Relaxed structures from a DFT study of interstitial H in amorphous In-Ga-Zn oxide (In:Ga:Zn = 3:2:1)

They can include metastable forms and reference structures, such as a clean host or a free molecule. Learned potentials proposed many of the starting structures, and made any amorphous part.

A periodic cell (Ga24HIn36O102Zn12, charge +1), relaxed in r2SCAN:
175
Lattice="13.0751 0 0 0 13.0751 0 0 0 13.0751" pbc="T T T"
O 6.504 3.024 0.036
O 11.708 0.38 0.394
In 7.808 7.417 0.429
In 8.159 1.883 0.58
In 12.2 2.358 0.675
Zn 12.592 7.403 0.709
O 1.127 1.187 0.792
Zn 2.257 2.87 0.814
O 4.188 6.082 0.824
In 9.377 4.696 0.858
O 6.009 8.618 0.947
O 1.04 11.574 0.891
O 0.448 3.85 1.128
O 10.73 11.12 1.081
In 7.098 12.117 1.06
In 5.585 4.454 1.283
O 7.422 5.497 1.282
O 3.183 9.082 1.312
O 3.523 12.981 1.511
Ga 4.503 7.739 1.6
In 12.599 10.258 1.571
Ga 9.611 9.649 1.704
O 9.046 0.406 1.792
O 11.183 8.404 1.788
O 6.563 0.859 1.998
O 3.942 3.149 2.025
Ga 1.706 12.951 2.119
Zn 4.684 1.26 2.228
O 0.584 6.838 2.249
O 8.005 10.778 2.278
O 8.624 3.16 2.445
O 10.921 5.05 2.353
O 8.559 8.089 2.406
In 10.93 12.891 2.385
Ga 3.396 10.366 2.703
In 0.018 4.919 2.798
O 11.728 2.069 2.891
O 5.199 10.689 2.936
In 6.773 9.141 3
In 10.265 6.968 3.127
O 12.865 12.599 3.105
O 5.37 7.565 3.273
Zn 10.349 3.447 3.433
O 1.681 1.305 3.464
O 5.626 4.686 3.47
O 2.337 11.669 3.457
In 8.158 1.101 3.578
Zn 7.604 4.442 3.605
O 0.044 9.708 3.568
O 10.16 10.172 3.607
O 1.859 4.408 3.66
Ga 3.686 4.159 3.796
In 1.279 7.929 3.764
O 2.997 9.046 3.977
Ga 12.978 1.31 4.082
O 4.682 0.601 4.246
O 8.966 5.688 4.204
Zn 8.676 11.301 4.153
O 9.904 12.974 4.295
Ga 5.42 6.303 4.62
Ga 11.487 9.451 4.577
Ga 2.961 1.167 4.725
In 5.536 11.722 4.683
O 7.421 2.631 4.831
In 0.686 11.489 4.788
O 12.366 4.991 4.932
O 11.359 7.654 4.855
O 7.256 9.961 4.901
O 3.763 5.691 5.043
O 7.318 12.722 4.954
O 3.686 2.844 5.173
O 10.188 2.913 5.295
Zn 1.378 4.216 5.461
O 12.702 0.138 5.631
O 0.244 2.562 5.559
In 5.577 1.996 5.675
O 1.361 7.436 5.722
Ga 3.071 9.474 5.751
O 11.956 10.616 5.943
Ga 11.762 3.536 5.969
O 6.656 6.213 5.952
In 8.804 6.361 6.129
O 4.293 10.924 6.121
O 2.303 0.285 6.173
In 10.783 12.529 6.16
Ga 8.564 2.785 6.344
O 1.594 10.375 6.328
In 12.599 6.587 6.384
O 4.082 8.251 6.628
Ga 8.072 9.743 6.551
O 9.214 11.24 6.853
Zn 0.712 1.129 6.974
In 2.989 6.436 6.971
O 8.977 8.263 6.961
O 5.571 0.298 7.118
O 8.907 1.15 7.13
O 8.551 4.458 7.079
O 1.209 5.123 7.133
In 7.536 12.573 7.211
O 6.354 2.932 7.341
Zn 6.314 4.936 7.467
O 10.617 6.263 7.456
In 3.54 12.419 7.537
O 6.822 10.556 7.646
In 0.061 10.01 7.709
O 11.746 3.716 7.77
In 5.059 9.576 7.904
O 4.474 5.309 8.002
O 12.799 7.91 8.038
O 11.071 12.945 8.226
In 9.97 4.54 8.633
In 10.564 8.051 8.585
O 0.59 1.737 8.759
In 0.548 3.897 8.759
O 0.874 11.721 8.787
In 5.532 1.686 8.855
O 11.365 9.998 8.863
O 3.611 10.777 8.85
Zn 9.948 11.302 8.925
O 3.612 0.84 8.957
Ga 9.703 1.022 8.999
O 2.624 7.316 8.951
O 7.364 5.666 9.234
O 5.609 8.035 9.186
O 8.424 12.651 9.271
O 9.386 2.723 9.5
O 2.499 3.629 9.518
Ga 4.077 4.534 9.599
In 12.63 0.114 9.769
O 8.814 8.315 9.807
H 7.113 4.99 9.886
In 0.771 7.269 9.945
Ga 7.2 7.394 9.884
Ga 2.104 10.904 9.933
O 5.375 3.349 10.106
Ga 4.054 7.505 10.078
O 0.257 5.291 10.259
O 1.012 9.397 10.326
In 2.4 1.772 10.354
O 6.116 0.673 10.603
O 10.324 4.943 10.583
O 11.576 7.749 10.59
O 10.747 0.785 10.661
Ga 7.341 12.441 10.818
O 4.236 5.856 10.925
O 7.121 10.6 10.876
In 12.045 9.779 11.046
O 9.994 10.728 10.951
Zn 10.612 2.932 11.097
O 1.127 0.41 11.157
Ga 8.621 9.521 11.253
O 3.976 8.741 11.445
O 12.376 11.756 11.528
Ga 10.907 6.311 11.579
O 6.933 7.872 11.625
Zn 5.463 2.258 11.721
O 12.498 3.013 11.739
O 2.664 11.162 11.671
O 1.8 7.136 12.001
O 3.671 1.583 12.071
Ga 0.363 4.583 12.068
In 5.697 9.609 12.12
In 10.371 12.408 12.215
O 2.213 4.249 12.396
Ga 3.06 5.865 12.388
In 2.117 9.202 12.448
O 8.24 12.954 12.418
In 3.768 12.66 12.569
O 12.258 5.857 12.746
Ga 0.386 12.838 12.726
O 9.574 6.447 12.864
O 0.017 9.133 12.942
O 5.536 11.573 12.885
O 9.932 2.899 13.03
O 8.77 9.303 13.066

A periodic cell (Ga24HIn36O102Zn12, charge +1), relaxed in HSE06:
175
Lattice="13.0751 0 0 0 13.0751 0 0 0 13.0751" pbc="T T T"
O 6.474 2.995 0.074
O 11.697 0.389 0.382
In 7.818 7.414 0.418
In 8.152 1.901 0.614
In 12.2 2.355 0.683
Zn 12.593 7.41 0.732
O 1.119 1.201 0.796
O 4.196 6.081 0.824
Zn 2.194 2.937 0.932
In 9.375 4.707 0.876
O 6.016 8.608 0.942
O 1.029 11.596 0.879
In 7.12 12.122 1.04
O 10.734 11.126 1.096
O 0.396 3.839 1.216
O 7.418 5.495 1.243
In 5.587 4.461 1.288
O 3.189 9.072 1.311
O 3.518 13.002 1.502
Ga 4.513 7.736 1.597
In 12.6 10.276 1.552
Ga 9.615 9.642 1.7
O 9.047 0.428 1.808
O 11.174 8.398 1.797
O 6.571 0.835 2.005
O 3.943 3.164 2.047
Ga 1.708 12.952 2.105
Zn 4.693 1.266 2.221
O 0.583 6.847 2.279
O 7.996 10.777 2.259
O 10.899 5.063 2.38
O 8.549 8.086 2.391
In 10.926 12.902 2.379
O 8.618 3.169 2.457
Ga 3.39 10.338 2.711
In 0.01 4.951 2.842
O 11.71 2.028 2.895
In 6.776 9.139 2.986
O 5.185 10.663 2.953
In 10.241 6.977 3.141
O 12.852 12.588 3.096
O 5.37 7.574 3.273
Zn 10.354 3.42 3.425
O 2.323 11.648 3.429
O 1.682 1.28 3.473
O 5.635 4.699 3.465
O 0.031 9.71 3.543
In 8.151 1.076 3.59
Zn 7.611 4.441 3.626
O 10.137 10.137 3.605
O 1.866 4.411 3.669
Ga 3.691 4.169 3.812
In 1.255 7.942 3.788
O 2.975 9.039 3.992
Ga 12.977 1.288 4.076
Zn 8.671 11.283 4.143
O 8.935 5.729 4.226
O 4.691 0.596 4.254
O 9.907 12.954 4.296
Ga 5.423 6.307 4.613
Ga 11.482 9.439 4.552
Ga 2.971 1.164 4.723
In 5.539 11.718 4.665
O 7.428 2.606 4.837
O 11.377 7.647 4.838
In 0.68 11.471 4.755
O 7.256 9.943 4.885
O 7.315 12.702 4.945
O 12.375 4.984 4.95
O 3.778 5.692 5.057
O 3.708 2.835 5.161
O 10.19 2.92 5.301
O 0.232 2.544 5.547
Zn 1.371 4.208 5.466
O 12.72 0.107 5.616
In 5.584 1.992 5.675
O 1.338 7.391 5.717
Ga 3.079 9.507 5.754
O 11.949 10.595 5.923
Ga 11.766 3.524 5.971
O 6.642 6.211 5.96
O 4.297 10.945 6.11
In 10.804 12.485 6.138
O 2.342 0.299 6.188
In 8.779 6.356 6.157
Ga 8.568 2.792 6.346
O 1.563 10.356 6.294
In 12.585 6.582 6.395
Ga 8.062 9.735 6.537
O 4.053 8.279 6.654
O 9.206 11.232 6.825
Zn 0.726 1.111 6.957
In 2.978 6.45 6.976
O 8.956 8.255 6.968
O 5.611 0.315 7.119
O 8.579 4.455 7.093
O 1.229 5.108 7.141
O 8.868 1.167 7.152
In 7.552 12.563 7.199
O 6.327 2.962 7.323
Zn 6.262 4.957 7.473
O 10.617 6.279 7.461
In 3.605 12.449 7.525
O 6.807 10.552 7.619
In 0.046 10.002 7.688
O 11.779 3.742 7.764
In 5.053 9.58 7.92
O 4.426 5.309 8.02
O 12.8 7.913 8.036
O 11.074 12.948 8.188
In 10.01 4.536 8.624
In 10.556 8.049 8.594
O 0.597 1.729 8.739
In 5.567 1.719 8.847
In 0.579 3.887 8.753
O 11.361 9.985 8.848
O 3.603 10.803 8.826
O 0.841 11.688 8.797
O 3.655 0.871 8.922
Zn 9.966 11.304 8.918
Ga 9.712 1.017 8.981
O 2.62 7.325 8.959
O 7.324 5.689 9.225
O 5.595 8.052 9.203
O 8.453 12.63 9.257
O 9.439 2.722 9.488
O 2.488 3.61 9.587
Ga 4.06 4.528 9.617
In 12.63 0.114 9.752
O 8.809 8.319 9.811
H 7.096 5.009 9.874
In 0.772 7.271 9.937
Ga 7.192 7.408 9.886
Ga 2.099 10.892 9.918
O 5.382 3.366 10.104
Ga 4.041 7.507 10.095
O 0.271 5.292 10.238
In 2.431 1.724 10.338
O 1.017 9.388 10.334
O 6.208 0.711 10.556
O 10.758 0.758 10.634
O 10.323 4.969 10.565
O 11.571 7.762 10.591
Ga 7.379 12.446 10.808
O 4.21 5.855 10.935
O 7.138 10.609 10.895
In 12.063 9.781 11.04
O 10.017 10.719 10.958
O 1.094 0.443 11.147
Zn 10.59 2.951 11.112
Ga 8.635 9.526 11.254
O 3.988 8.764 11.446
O 12.38 11.752 11.529
Ga 10.905 6.322 11.58
O 6.936 7.874 11.627
Zn 5.491 2.246 11.701
O 2.651 11.165 11.658
O 12.464 3.043 11.777
O 3.726 1.496 11.994
Ga 0.349 4.601 12.038
O 1.82 7.152 11.983
In 5.715 9.603 12.125
In 10.386 12.408 12.198
Ga 3.049 5.868 12.404
In 2.124 9.203 12.441
O 8.261 12.946 12.422
O 2.165 4.28 12.47
In 3.775 12.621 12.585
O 12.273 5.883 12.73
Ga 0.38 12.856 12.718
O 9.577 6.435 12.865
O 5.547 11.558 12.896
O 9.895 2.917 13.038
O 0.032 9.139 12.952
O 8.786 9.288 13.061

A periodic cell (Ga24HIn36O102Zn12, charge -1), relaxed in r2SCAN:
175
Lattice="13.0751 0 0 0 13.0751 0 0 0 13.0751" pbc="T T T"
O 6.486 3.053 0.043
O 8.743 9.311 0.014
O 11.704 0.365 0.382
In 7.807 7.416 0.405
In 8.143 1.903 0.567
In 12.225 2.341 0.625
Zn 2.359 2.756 0.581
O 1.098 1.186 0.744
Zn 12.545 7.437 0.719
O 4.165 6.087 0.847
In 9.373 4.719 0.864
O 6.011 8.548 0.939
O 1.041 11.57 0.862
In 7.114 12.094 1.045
O 0.427 3.875 1.056
O 10.703 11.123 1.122
In 5.594 4.481 1.309
O 7.423 5.515 1.279
O 3.201 9.107 1.293
O 3.536 13.038 1.359
Ga 4.478 7.742 1.616
In 12.585 10.3 1.58
Ga 9.588 9.637 1.732
O 9.048 0.436 1.773
O 11.15 8.403 1.821
O 6.563 0.859 1.938
O 3.949 3.171 1.989
Ga 1.758 12.959 2.039
Zn 4.679 1.265 2.174
O 0.56 6.853 2.233
O 7.991 10.772 2.297
O 10.88 5.087 2.385
O 8.525 8.079 2.418
In 10.92 12.914 2.379
O 8.6 3.193 2.461
In 13.071 4.923 2.744
Ga 3.392 10.348 2.721
O 11.749 2.081 2.826
In 6.745 9.144 3.036
O 5.174 10.675 3.041
O 12.849 12.603 3.09
In 10.223 6.995 3.227
O 5.318 7.572 3.297
O 1.658 1.304 3.399
Zn 10.364 3.416 3.369
O 2.349 11.703 3.408
In 8.105 1.071 3.546
O 5.624 4.677 3.493
O 1.82 4.45 3.625
O 0.007 9.785 3.579
Ga 3.637 4.149 3.743
Zn 7.629 4.477 3.688
O 10.086 10.118 3.662
In 1.107 7.939 3.809
O 2.879 9.018 3.938
Ga 12.966 1.329 4.048
O 4.658 0.66 4.135
Zn 8.637 11.3 4.173
O 8.932 5.76 4.337
O 9.888 12.977 4.268
Ga 5.356 6.294 4.634
Ga 11.467 9.511 4.619
Ga 2.935 1.153 4.661
O 7.43 2.587 4.848
O 11.531 7.695 4.805
In 0.689 11.558 4.781
In 5.484 11.798 4.77
O 12.36 5.018 4.926
O 7.222 9.958 4.935
O 7.332 12.704 4.929
O 3.575 2.848 5.127
O 3.715 5.641 5.062
O 10.312 2.809 5.202
Zn 1.394 4.242 5.444
O 0.259 2.593 5.527
O 12.634 0.188 5.608
In 5.508 2.071 5.639
Ga 2.99 9.39 5.723
O 1.359 7.464 5.761
Ga 11.779 3.577 5.979
O 6.562 6.229 5.972
O 11.911 10.684 5.971
O 2.222 0.236 6.078
O 4.208 10.839 6.085
Ga 8.737 2.684 6.216
In 10.701 12.616 6.184
In 8.645 6.377 6.323
O 1.546 10.367 6.293
In 12.572 6.588 6.418
O 4.057 8.205 6.594
Ga 8.063 9.814 6.575
O 5.388 0.2 6.78
Zn 0.681 1.163 6.93
O 9.072 8.368 6.859
O 9.15 11.324 6.922
O 8.57 4.3 6.951
In 2.956 6.425 7.003
O 8.998 1.084 7.085
O 1.163 5.127 7.136
O 5.955 3.072 7.334
In 7.426 12.659 7.29
O 10.584 6.28 7.466
In 3.463 12.379 7.46
Zn 6.293 4.999 7.581
O 6.766 10.607 7.65
In 0.031 10.049 7.699
O 11.643 3.751 7.776
In 5.025 9.56 7.85
O 12.784 7.944 8.048
O 4.463 5.463 8.145
O 11.066 12.947 8.263
In 10.558 8.081 8.562
H 7.019 0.923 8.721
O 0.557 1.758 8.715
In 9.72 4.604 8.665
O 7.741 5.975 8.694
In 5.459 1.673 8.85
In 0.434 3.924 8.78
O 3.592 10.769 8.813
O 0.898 11.738 8.758
O 3.58 0.785 8.924
O 11.372 10.032 8.893
Ga 9.695 1.015 9.049
O 2.597 7.38 8.957
Zn 9.916 11.282 8.952
O 5.626 8.086 9.19
O 2.433 3.645 9.446
O 8.479 12.611 9.418
O 9.331 2.713 9.521
Ga 4.016 4.532 9.637
In 12.624 0.12 9.742
Ga 7.299 7.402 9.722
O 8.835 8.492 9.728
Ga 2.118 10.93 9.928
In 0.766 7.311 9.976
Ga 4.08 7.491 10.037
O 5.199 3.248 10.158
In 2.378 1.794 10.296
O 0.261 5.333 10.284
O 1.014 9.441 10.368
O 10.366 4.933 10.56
O 11.572 7.762 10.592
O 10.77 0.832 10.684
O 4.207 5.868 10.947
O 7.099 10.622 10.927
Ga 7.256 12.466 10.867
O 5.731 0.405 11.034
O 10.013 10.716 11.029
O 1.113 0.434 11.105
Zn 10.609 2.957 11.076
In 12.028 9.79 11.069
Ga 8.598 9.533 11.267
O 3.965 8.718 11.43
O 7.032 7.858 11.523
O 12.382 11.774 11.504
Ga 10.909 6.311 11.559
O 2.718 11.229 11.644
O 12.509 3.033 11.695
Zn 5.353 2.297 11.809
O 1.772 7.186 12.044
O 3.512 1.7 12.132
Ga 0.354 4.605 12.102
In 5.706 9.532 12.106
In 10.36 12.436 12.201
O 2.212 4.295 12.358
Ga 3.039 5.918 12.406
In 2.125 9.266 12.449
In 4.009 12.709 12.405
O 8.228 12.995 12.421
Ga 0.414 12.827 12.68
O 12.235 5.883 12.757
O 9.563 6.446 12.831
O 9.92 2.923 13.026
O 13.074 9.162 12.96
O 5.503 11.383 13.069

A periodic cell (Ga24HIn36O102Zn12, charge -1), relaxed in HSE06:
175
Lattice="13.0751 0 0 0 13.0751 0 0 0 13.0751" pbc="T T T"
O 8.765 9.285 0.004
O 5.499 11.347 0.02
O 6.461 3.023 0.07
O 11.701 0.369 0.375
In 7.817 7.404 0.391
Zn 2.394 2.728 0.545
In 8.134 1.908 0.593
In 12.239 2.33 0.634
O 1.1 1.196 0.745
Zn 12.558 7.451 0.74
O 4.176 6.08 0.839
In 9.375 4.718 0.875
O 6.023 8.529 0.933
O 1.035 11.593 0.856
In 7.112 12.088 1.031
O 0.364 3.897 1.068
O 10.71 11.123 1.13
In 5.598 4.479 1.308
O 7.422 5.507 1.256
O 3.207 9.087 1.293
O 3.544 13.064 1.345
Ga 4.492 7.731 1.607
In 12.59 10.319 1.567
Ga 9.595 9.626 1.724
O 9.061 0.465 1.797
O 11.144 8.395 1.828
O 6.579 0.831 1.951
O 3.964 3.175 1.996
Ga 1.776 12.957 2.026
Zn 4.698 1.267 2.184
O 0.562 6.858 2.264
O 7.987 10.767 2.274
O 10.868 5.092 2.402
O 8.521 8.072 2.403
In 10.917 12.914 2.374
O 8.603 3.206 2.465
Ga 3.394 10.319 2.72
O 11.75 2.052 2.831
In 13.07 4.938 2.754
In 6.755 9.134 3.02
O 5.169 10.645 3.047
O 12.829 12.581 3.086
In 10.209 6.996 3.229
O 5.32 7.577 3.29
O 1.66 1.258 3.418
Zn 10.372 3.392 3.365
O 2.338 11.673 3.379
O 5.633 4.688 3.484
In 8.112 1.05 3.559
O 1.811 4.426 3.627
O 13.071 9.769 3.557
Ga 3.629 4.153 3.741
Zn 7.641 4.497 3.673
O 10.075 10.095 3.652
In 1.114 7.946 3.827
O 2.875 9.018 3.96
O 4.665 0.638 4.147
Ga 12.967 1.305 4.052
Zn 8.637 11.285 4.156
O 8.91 5.798 4.348
O 9.897 12.956 4.278
Ga 5.356 6.29 4.618
Ga 11.459 9.492 4.595
Ga 2.949 1.151 4.667
In 0.675 11.53 4.741
In 5.502 11.784 4.739
O 7.441 2.564 4.843
O 11.506 7.685 4.808
O 12.365 5.006 4.94
O 7.229 9.944 4.917
O 7.331 12.685 4.917
O 3.712 5.652 5.049
O 3.616 2.838 5.098
O 10.306 2.806 5.21
Zn 1.352 4.257 5.441
O 0.242 2.574 5.524
O 12.661 0.151 5.602
In 5.527 2.075 5.62
Ga 3.012 9.454 5.725
O 1.323 7.41 5.751
Ga 11.774 3.564 5.984
O 6.549 6.246 5.965
O 11.896 10.658 5.953
O 2.278 0.272 6.118
O 4.223 10.886 6.081
Ga 8.729 2.693 6.22
In 10.723 12.57 6.172
In 8.627 6.385 6.336
O 1.514 10.356 6.256
In 12.548 6.584 6.426
O 4.014 8.251 6.631
Ga 8.049 9.815 6.565
O 5.444 0.246 6.802
Zn 0.699 1.152 6.921
O 8.608 4.314 6.946
O 9.036 8.366 6.885
O 9.139 11.324 6.915
In 2.936 6.444 6.998
O 8.949 1.101 7.109
O 1.168 5.12 7.147
O 5.973 3.105 7.294
In 7.436 12.656 7.295
O 10.578 6.303 7.474
In 3.546 12.43 7.467
Zn 6.259 5.043 7.578
O 6.745 10.61 7.627
In 0.016 10.043 7.68
O 11.665 3.777 7.774
In 5.015 9.569 7.881
O 12.783 7.952 8.045
O 4.419 5.455 8.135
O 11.055 12.956 8.235
In 10.55 8.089 8.571
O 0.556 1.755 8.707
In 9.744 4.609 8.656
O 7.722 5.989 8.683
H 7 0.912 8.839
In 5.497 1.748 8.811
In 0.451 3.925 8.781
O 3.58 10.803 8.791
O 0.855 11.709 8.773
O 3.639 0.82 8.926
O 11.365 10.029 8.881
Ga 9.685 1.02 9.037
O 2.588 7.376 8.968
Zn 9.922 11.295 8.952
O 5.612 8.085 9.195
O 8.466 12.615 9.414
O 9.363 2.723 9.511
O 2.427 3.628 9.481
Ga 3.997 4.536 9.641
In 12.615 0.125 9.729
Ga 7.293 7.405 9.725
O 8.835 8.483 9.747
Ga 2.107 10.927 9.918
In 0.762 7.306 9.978
Ga 4.064 7.495 10.051
O 5.208 3.272 10.154
In 2.392 1.765 10.281
O 0.274 5.328 10.284
O 1.023 9.432 10.38
O 10.361 4.962 10.544
O 11.57 7.779 10.591
O 10.767 0.809 10.66
O 4.186 5.868 10.947
Ga 7.265 12.465 10.885
O 7.112 10.621 10.951
O 10.028 10.72 11.028
O 5.739 0.371 11.131
O 1.084 0.461 11.095
Zn 10.585 2.979 11.089
In 12.046 9.796 11.058
Ga 8.617 9.54 11.269
O 3.977 8.745 11.422
O 7.019 7.84 11.526
O 12.385 11.774 11.503
Ga 10.906 6.326 11.558
O 2.713 11.242 11.631
O 12.472 3.048 11.723
Zn 5.36 2.283 11.787
O 1.796 7.199 12.034
O 3.51 1.684 12.111
Ga 0.332 4.608 12.116
In 5.724 9.516 12.115
In 10.374 12.441 12.187
O 2.185 4.307 12.397
Ga 3.032 5.913 12.414
In 2.136 9.267 12.438
In 4.03 12.691 12.409
O 8.25 12.979 12.439
O 12.249 5.925 12.736
Ga 0.412 12.837 12.67
O 9.563 6.426 12.831
O 9.874 2.932 13.024
O 0.018 9.176 12.969

A periodic cell (Ga24HIn36O102Zn12, charge +1), relaxed in r2SCAN:
175
Lattice="13.0751 0 0 0 13.0751 0 0 0 13.0751" pbc="T T T"
O 6.459 3.006 0.091
O 11.69 0.396 0.4
In 7.788 7.43 0.391
In 8.129 1.875 0.59
In 12.245 2.354 0.719
Zn 2.308 2.831 0.742
O 1.113 1.197 0.816
O 4.161 6.08 0.837
Zn 12.635 7.431 0.772
In 9.332 4.697 0.935
O 5.996 8.603 0.898
O 1.036 11.594 0.905
O 0.46 3.889 1.107
O 10.723 11.127 1.116
In 7.032 12.075 1.056
O 7.385 5.528 1.249
In 5.575 4.469 1.317
O 3.175 9.087 1.306
O 3.518 13.001 1.527
Ga 4.489 7.743 1.589
In 12.599 10.276 1.583
Ga 9.61 9.63 1.705
O 9.062 0.447 1.81
O 11.174 8.387 1.803
O 6.547 0.817 2.008
O 3.935 3.153 2.041
Ga 1.705 12.959 2.141
Zn 4.678 1.271 2.261
O 0.624 6.828 2.274
O 7.997 10.774 2.268
O 10.903 5.062 2.386
O 8.542 8.079 2.386
In 10.93 12.911 2.407
O 8.601 3.194 2.474
Ga 3.382 10.352 2.712
In 0.013 4.918 2.81
O 11.762 2.08 2.888
O 5.191 10.683 2.933
In 6.767 9.127 2.996
O 12.862 12.61 3.122
In 10.235 6.979 3.191
O 5.354 7.565 3.261
Zn 10.359 3.424 3.415
O 1.681 1.297 3.494
O 5.62 4.682 3.499
O 2.339 11.667 3.467
In 8.111 1.054 3.575
O 0.035 9.735 3.576
O 10.122 10.115 3.63
O 1.827 4.371 3.684
Zn 7.599 4.446 3.7
Ga 3.659 4.156 3.805
In 1.225 7.934 3.819
O 2.968 9.038 3.982
Ga 12.982 1.319 4.116
Zn 8.665 11.284 4.147
O 4.693 0.623 4.283
O 8.927 5.735 4.272
O 9.89 12.942 4.306
Ga 5.385 6.309 4.628
Ga 11.481 9.457 4.595
In 5.524 11.721 4.684
Ga 2.965 1.17 4.752
O 7.409 2.581 4.839
O 11.472 7.651 4.818
In 0.685 11.5 4.801
O 12.347 4.978 4.946
O 7.23 9.965 4.894
O 3.72 5.698 5.033
O 7.312 12.7 4.982
O 10.278 2.779 5.236
O 3.663 2.857 5.198
Zn 1.373 4.215 5.493
O 0.245 2.561 5.601
O 12.695 0.138 5.652
In 5.557 2.045 5.746
O 1.349 7.435 5.769
Ga 3.064 9.471 5.755
Ga 11.758 3.537 5.995
O 6.581 6.225 5.981
O 11.947 10.621 5.957
O 4.284 10.921 6.125
O 2.295 0.285 6.194
Ga 8.674 2.698 6.231
In 8.679 6.377 6.236
In 10.775 12.527 6.181
O 1.59 10.378 6.336
In 12.573 6.572 6.409
Ga 8.08 9.769 6.536
O 4.068 8.244 6.628
O 9.094 8.336 6.819
O 8.585 4.347 6.907
O 9.204 11.267 6.9
Zn 0.71 1.128 7.002
In 2.974 6.431 6.984
O 5.552 0.304 7.157
O 8.91 1.141 7.159
O 1.165 5.121 7.162
In 7.509 12.575 7.237
O 6.23 2.98 7.435
O 10.59 6.272 7.474
Zn 6.35 4.986 7.632
O 6.819 10.546 7.64
In 3.524 12.403 7.552
In 0.063 10.011 7.717
O 11.647 3.743 7.793
In 5.064 9.555 7.897
O 4.462 5.353 8.062
O 12.776 7.916 8.055
O 11.056 12.96 8.251
In 10.554 8.092 8.541
In 9.786 4.585 8.576
O 0.533 1.749 8.776
In 0.449 3.91 8.785
O 7.75 5.885 8.812
O 0.885 11.722 8.797
In 5.472 1.675 8.903
O 11.383 10.036 8.88
O 3.615 10.753 8.853
O 3.557 0.8 9.004
Ga 9.687 1.044 9.009
O 2.603 7.308 8.963
Zn 9.919 11.308 8.952
O 5.621 8.035 9.193
O 8.384 12.702 9.296
O 2.4 3.666 9.527
O 9.457 2.769 9.567
Ga 4.006 4.537 9.619
Ga 7.299 7.379 9.727
O 8.832 8.476 9.698
In 12.62 0.093 9.774
Ga 2.113 10.889 9.932
In 0.757 7.264 9.953
Ga 4.069 7.482 10.055
O 5.183 3.276 10.177
O 0.102 5.311 10.294
O 1.008 9.394 10.336
In 2.373 1.806 10.37
O 10.125 5.152 10.594
O 11.566 7.786 10.605
O 6.05 0.672 10.672
O 10.711 0.75 10.684
Ga 7.313 12.471 10.845
H 9.221 5.145 10.944
O 4.211 5.857 10.942
O 7.105 10.636 10.888
In 12.039 9.805 11.042
O 9.973 10.752 10.963
O 1.078 0.463 11.179
Zn 10.628 2.746 11.154
Ga 8.591 9.522 11.235
O 3.956 8.717 11.432
O 7.048 7.907 11.514
O 12.364 11.766 11.549
Ga 10.951 6.441 11.678
O 2.64 11.17 11.674
Zn 5.392 2.261 11.793
O 12.445 3.046 11.775
O 1.759 7.125 12.022
O 3.582 1.605 12.149
Ga 0.345 4.6 12.116
In 5.688 9.583 12.059
In 10.344 12.385 12.26
O 2.197 4.251 12.366
Ga 3.044 5.873 12.398
In 2.109 9.198 12.445
O 8.21 12.955 12.455
In 3.744 12.659 12.583
Ga 0.372 12.846 12.739
O 12.246 5.88 12.81
O 9.519 6.393 12.828
O 5.482 11.532 12.886
O 9.855 2.936 13.009
O 0.011 9.147 12.957
O 8.806 9.29 13.053
